Relaxed structures: Pm-3n V3Sb(111) on R-3m Bi3Se4(0001)

3 cells of V3Sb(111) on 7 of Bi3Se4(0001), with [1-21] along [41-50]; the film is strained by −4.6% and −4.6% in the plane and +4.5% along its normal. The learned potential PET-MAD placed the film on the substrate, for up to three pairs of terminations. DFT then relaxed up to 6 Å on each side of the interface, with the rest of the substrate held and the rest of the film rigid, and the same atoms of each slab alone.

The interface (21 Bi, 27 Sb, 28 Se and 81 V atoms), relaxed in r2SCAN+rVV10:
157
Lattice="-2.1635 11.242 0 -8.6541 -7.4947 0 0 0 38.4" pbc="T T F"
Se -6.493 -3.745 6.811
Se -8.656 0.002 6.811
Se -4.329 0.002 6.811
Se -0.002 0.002 6.811
Se -6.493 3.749 6.811
Se -2.166 3.749 6.811
Se -4.329 7.497 6.811
Bi -8.653 -4.996 8.205
Bi -6.49 -1.249 8.205
Bi -2.163 -1.249 8.205
Bi -8.653 2.499 8.205
Bi -4.326 2.499 8.205
Bi -6.49 6.246 8.205
Bi -2.163 6.246 8.205
Se -8.655 -2.497 10.19
Se -4.328 -2.497 10.19
Se -6.492 1.25 10.19
Se -2.164 1.25 10.19
Se -8.655 4.998 10.19
Se -4.328 4.998 10.19
Se -2.164 8.745 10.19
Bi -6.491 -3.747 11.821
Bi -8.654 0 11.821
Bi -4.327 0 11.821
Bi 0 0 11.821
Bi -6.491 3.747 11.821
Bi -2.163 3.747 11.821
Bi -4.327 7.495 11.821
Se -8.64 2.518 13.326
Se -4.331 2.511 13.331
Se -6.505 6.284 13.323
Se -8.622 -4.976 13.387
Se -6.449 -1.28 13.4
Se -2.149 -1.235 13.353
Se -2.113 6.256 13.361
Bi -4.155 -2.39 15.218
Bi -8.898 -2.681 15.3
Bi -3.271 2.921 16.077
Bi -1.944 9.014 16.295
Se -4.145 7.205 16.436
Bi -5.722 4.705 16.538
Se -6.503 -3.362 16.579
Bi -4.799 0.287 16.767
Se -8.524 -0.428 16.945
Bi -9.126 5.102 16.856
Se -1.327 0.158 17.119
Se -1.669 3.753 18.517
Se -3.923 -2.396 18.635
Se -8.197 2.505 18.556
V -4.792 6.369 18.827
V -6.986 0.126 18.894
V -4.288 3.934 18.938
V -2.154 10.146 18.949
V -6.512 -2.286 18.952
V -0.378 1.466 18.998
V -6.902 4.796 19.03
V -9.136 -1.469 19.098
V -2.677 -0.192 19.064
Sb -2.518 7.604 19.636
Sb -6.747 -4.89 19.713
Sb -4.678 1.364 19.707
V -2.787 5.001 20.438
V -8.781 -3.363 20.492
V -5.015 -1.239 20.541
V -8.725 1.018 20.506
V -2.226 2.265 20.484
V -6.662 2.917 20.523
V -9.307 3.739 20.498
V -6.524 7.268 20.498
V -4.497 9.154 20.53
Sb -7.527 -1.188 21.249
Sb -1.016 0.056 21.224
Sb -5.314 5.055 21.216
V -8.344 -5.253 21.912
V -6.247 -3.416 21.945
V -3.574 0.114 21.916
V -6.192 1.002 21.945
V -4.085 2.821 21.949
V -7.885 5.089 21.914
V -1.438 6.371 21.91
V -4.017 7.246 21.926
V -1.933 9.057 21.918
Sb -3.892 -2.435 22.701
Sb -8.232 2.555 22.701
Sb -1.724 3.815 22.678
V -8.027 -2.7 23.44
V -5.932 -0.886 23.434
V -8.557 0.022 23.434
V -2.055 1.276 23.425
V -5.867 3.551 23.421
V -10.266 4.106 23.43
V -3.768 5.356 23.432
V -6.379 6.264 23.422
V -3.699 9.796 23.428
Sb -6.78 -4.941 24.136
Sb -4.617 1.31 24.145
Sb -2.458 7.557 24.145
V -5.462 -2.739 24.904
V -3.375 -0.93 24.903
V -7.18 1.355 24.901
V -9.789 2.257 24.904
V -0.689 2.604 24.901
V -3.299 3.507 24.904
V -7.702 4.066 24.903
V -1.212 5.316 24.903
V -5.016 7.601 24.901
Sb -7.502 -1.187 25.642
Sb -1.012 0.062 25.642
Sb -5.339 5.058 25.642
V -7.837 -3.71 26.344
V -5.152 -0.214 26.346
V -9.521 0.361 26.345
V -3.03 1.61 26.345
V -5.673 2.536 26.344
V -9.479 4.782 26.346
V -2.988 6.031 26.346
V -7.357 6.606 26.345
V -3.51 8.781 26.344
Sb -3.897 -2.437 27.117
Sb -8.224 2.56 27.117
Sb -1.733 3.809 27.117
V -6.47 -2.374 27.848
V -9.048 -1.488 27.849
V -2.558 -0.239 27.849
V -6.991 0.302 27.849
V -0.501 1.551 27.849
V -4.306 3.872 27.848
V -6.885 4.757 27.849
V -4.828 6.548 27.849
V -2.143 10.117 27.848
Sb -6.782 -4.934 28.464
Sb -4.618 1.311 28.464
Sb -2.454 7.557 28.464
V -8.8 -3.446 29.33
V -4.899 -1.182 29.329
V -8.81 1.065 29.33
V -2.319 2.314 29.33
V -6.636 2.799 29.33
V -9.226 3.815 29.329
V -2.736 5.064 29.329
V -6.646 7.311 29.33
V -4.473 9.045 29.33
Sb -7.5 -1.185 30.136
Sb -1.009 0.064 30.136
Sb -5.337 5.06 30.136
V -8.244 -5.23 30.687
V -6.303 -3.515 30.684
V -3.626 0.187 30.683
V -6.08 1.016 30.687
V -4.139 2.731 30.684
V -7.953 5.184 30.683
V -1.463 6.433 30.683
V -3.917 7.261 30.687
V -1.976 8.976 30.684
Sb -3.894 -2.434 31.628
Sb -8.221 2.563 31.628
Sb -1.73 3.812 31.628

The strained slab of Pm-3n V3Sb(111) alone (27 Sb and 81 V atoms), relaxed in r2SCAN+rVV10:
108
Lattice="-2.1635 11.242 0 -8.6541 -7.4947 0 0 0 25.6" pbc="T T F"
V -6.615 -2.322 6.498
V -8.89 -1.361 6.491
V -2.4 -0.112 6.491
V -6.928 0.128 6.489
V -0.438 1.377 6.489
V -4.451 3.923 6.498
V -6.727 4.884 6.491
V -4.765 6.374 6.489
V -2.288 10.169 6.498
Sb -6.758 -4.934 6.948
Sb -4.595 1.312 6.948
Sb -2.431 7.557 6.948
V -8.803 -3.322 7.864
V -4.963 -1.262 7.863
V -8.678 1.04 7.869
V -2.187 2.289 7.869
V -6.64 2.923 7.864
V -9.29 3.735 7.863
V -2.8 4.984 7.863
V -6.514 7.285 7.869
V -4.476 9.169 7.865
Sb -7.481 -1.179 8.733
Sb -0.99 0.071 8.733
Sb -5.317 5.067 8.733
V -8.299 -5.225 9.295
V -6.245 -3.445 9.293
V -3.569 0.131 9.297
V -6.136 1.021 9.295
V -4.082 2.801 9.293
V -7.896 5.128 9.297
V -1.406 6.377 9.297
V -3.972 7.266 9.295
V -1.919 9.046 9.293
Sb -3.874 -2.43 10.072
Sb -8.201 2.567 10.072
Sb -1.71 3.816 10.072
V -8.008 -2.696 10.853
V -5.899 -0.878 10.851
V -8.535 0.035 10.852
V -2.044 1.284 10.852
V -5.845 3.549 10.853
V -10.226 4.119 10.851
V -3.736 5.368 10.851
V -6.371 6.281 10.852
V -3.681 9.795 10.853
Sb -6.76 -4.926 11.541
Sb -4.596 1.319 11.541
Sb -2.433 7.565 11.541
V -5.439 -2.73 12.303
V -3.352 -0.922 12.303
V -7.157 1.364 12.301
V -9.766 2.266 12.303
V -0.666 2.613 12.301
V -3.276 3.515 12.303
V -7.679 4.075 12.303
V -1.189 5.324 12.303
V -4.993 7.609 12.301
Sb -7.479 -1.179 13.042
Sb -0.989 0.071 13.042
Sb -5.316 5.067 13.042
V -7.814 -3.702 13.744
V -5.129 -0.206 13.746
V -9.498 0.369 13.745
V -3.007 1.618 13.745
V -5.65 2.544 13.744
V -9.456 4.79 13.746
V -2.965 6.04 13.746
V -7.334 6.615 13.745
V -3.487 8.79 13.744
Sb -3.874 -2.428 14.517
Sb -8.201 2.568 14.517
Sb -1.71 3.818 14.517
V -6.447 -2.365 15.248
V -9.025 -1.48 15.249
V -2.534 -0.231 15.249
V -6.968 0.31 15.249
V -0.478 1.56 15.249
V -4.283 3.881 15.248
V -6.862 4.766 15.249
V -4.805 6.556 15.249
V -2.12 10.126 15.248
Sb -6.758 -4.926 15.864
Sb -4.595 1.32 15.864
Sb -2.432 7.565 15.864
V -8.777 -3.438 16.73
V -4.876 -1.173 16.729
V -8.787 1.074 16.73
V -2.296 2.323 16.73
V -6.613 2.808 16.73
V -9.203 3.823 16.729
V -2.713 5.072 16.729
V -6.623 7.319 16.73
V -4.45 9.053 16.73
Sb -7.477 -1.177 17.536
Sb -0.986 0.072 17.536
Sb -5.314 5.069 17.536
V -8.221 -5.221 18.087
V -6.28 -3.506 18.084
V -3.603 0.196 18.083
V -6.058 1.024 18.087
V -4.117 2.739 18.084
V -7.93 5.192 18.083
V -1.44 6.441 18.083
V -3.894 7.27 18.087
V -1.953 8.985 18.084
Sb -3.871 -2.425 19.028
Sb -8.198 2.571 19.028
Sb -1.707 3.82 19.028
